Relaxed surfaces of Ni2BeSi (Fm-3m)

Miller indices refer to the conventional cell with roughly a = 5.4 Å. A slab's termination, or an adsorbate's site, needn't be the most stable one. Unless it was free, the lattice is the bulk crystal's, which may come from another functional.

A (110) slab (4 Be, 8 Ni and 4 Si atoms), relaxed in r2SCAN:
16
Lattice="3.8116 0 0 0 5.3903 0 0 0 19.6973" pbc="T T F"
Si 0 2.695 6.908
Be 0 0 7.079
Ni 1.906 1.409 7.082
Ni 1.906 3.982 7.082
Si 1.906 0 8.824
Ni 0 1.377 8.94
Be 1.906 2.695 8.91
Ni 0 4.013 8.94
Be 0 0 10.787
Ni 1.906 1.318 10.757
Ni 1.906 4.072 10.757
Si 0 2.695 10.874
Ni 0 1.287 12.615
Be 1.906 2.695 12.618
Ni 0 4.104 12.615
Si 1.906 0 12.789

A (110) slab with H added as an adsorbate (8 Be, 1 H, 16 Ni and 8 Si atoms), relaxed in r2SCAN with the first 16 atoms held:
33
Lattice="3.8116 5.3903 0 -3.8116 5.3903 0 0 0 19.6973" pbc="T T F"
Si 0 2.695 5.658
Si 0 8.086 5.658
Be 0 0 5.829
Ni -1.906 3.982 5.832
Ni 1.906 3.982 5.832
Be 0 5.39 5.829
Ni -1.906 6.799 5.832
Ni 1.906 6.799 5.832
Si -1.906 5.39 7.574
Si 1.906 5.39 7.574
Ni 0 1.377 7.69
Be -1.906 2.695 7.66
Be 1.906 2.695 7.66
Ni 0 4.013 7.69
Ni 0 6.768 7.69
Ni 0 9.403 7.69
Ni -1.894 4.066 9.518
Ni 1.912 4.063 9.518
Ni -1.9 6.718 9.518
Ni 1.917 6.714 9.518
Be 0.008 0.025 9.567
Si 0.003 2.695 9.579
Be 0.008 5.365 9.567
Si 0.003 8.086 9.643
Ni 0.012 1.371 11.428
Ni 0.012 4.019 11.428
Ni -0.001 6.645 11.374
Be -1.875 8.086 11.426
Be 1.85 8.086 11.368
Ni -0.001 9.526 11.374
Si -1.896 5.37 11.525
Si 1.915 5.411 11.525
H 0.535 2.695 12.345

A (110) slab with CO added as an adsorbate (8 Be, 1 C, 16 Ni, 1 O and 8 Si atoms), relaxed in r2SCAN with the first 16 atoms held:
34
Lattice="3.8116 5.3903 0 -3.8116 5.3903 0 0 0 19.6973" pbc="T T F"
Si 0 2.695 5.658
Si 0 8.086 5.658
Be 0 0 5.829
Ni -1.906 3.982 5.832
Ni 1.906 3.982 5.832
Be 0 5.39 5.829
Ni -1.906 6.799 5.832
Ni 1.906 6.799 5.832
Si -1.906 5.39 7.574
Si 1.906 5.39 7.574
Ni 0 1.377 7.69
Be -1.906 2.695 7.66
Be 1.906 2.695 7.66
Ni 0 4.013 7.69
Ni 0 6.768 7.69
Ni 0 9.403 7.69
Ni -1.915 4.068 9.525
Ni 1.915 4.068 9.526
Ni -1.897 6.713 9.526
Ni 1.897 6.713 9.526
Si 0 2.695 9.64
Be 0 5.417 9.561
Si 0 8.085 9.577
Be 0 10.753 9.561
Ni 0 1.231 11.372
Be -1.785 2.695 11.355
Be 1.782 2.695 11.354
Ni 0 4.16 11.372
Si -1.907 5.388 11.526
Si 1.905 5.392 11.526
Ni -0.002 6.827 11.519
Ni -0.002 9.343 11.52
C -0.009 8.084 12.943
O -0.012 8.085 14.106

A (110) slab with CO added as an adsorbate (8 Be, 1 C, 16 Ni, 1 O and 8 Si atoms), relaxed in r2SCAN with the first 16 atoms held:
34
Lattice="3.8116 5.3903 0 -3.8116 5.3903 0 0 0 19.6973" pbc="T T F"
Si 0 2.695 5.658
Si 0 8.086 5.658
Be 0 0 5.829
Ni -1.906 3.982 5.832
Ni 1.906 3.982 5.832
Be 0 5.39 5.829
Ni -1.906 6.799 5.832
Ni 1.906 6.799 5.832
Si -1.906 5.39 7.574
Si 1.906 5.39 7.574
Ni 0 1.377 7.69
Be -1.906 2.695 7.66
Be 1.906 2.695 7.66
Ni 0 4.013 7.69
Ni 0 6.768 7.69
Ni 0 9.403 7.69
Be -0.001 0.003 9.541
Ni -1.888 4.074 9.544
Ni 1.887 4.074 9.543
Ni -1.906 6.715 9.499
Ni 1.905 6.715 9.499
Si -0.001 2.71 9.603
Be -0.001 5.347 9.603
Si -0.001 8.096 9.627
Be -1.831 8.063 11.347
Be 1.829 8.062 11.347
Ni -0.001 1.317 11.366
Ni -0.001 6.668 11.375
Ni -0.001 9.509 11.381
Si -1.916 5.422 11.51
Si 1.913 5.422 11.51
Ni -0.002 3.992 11.604
C -0.006 3.309 13.227
O -0.008 2.969 14.321
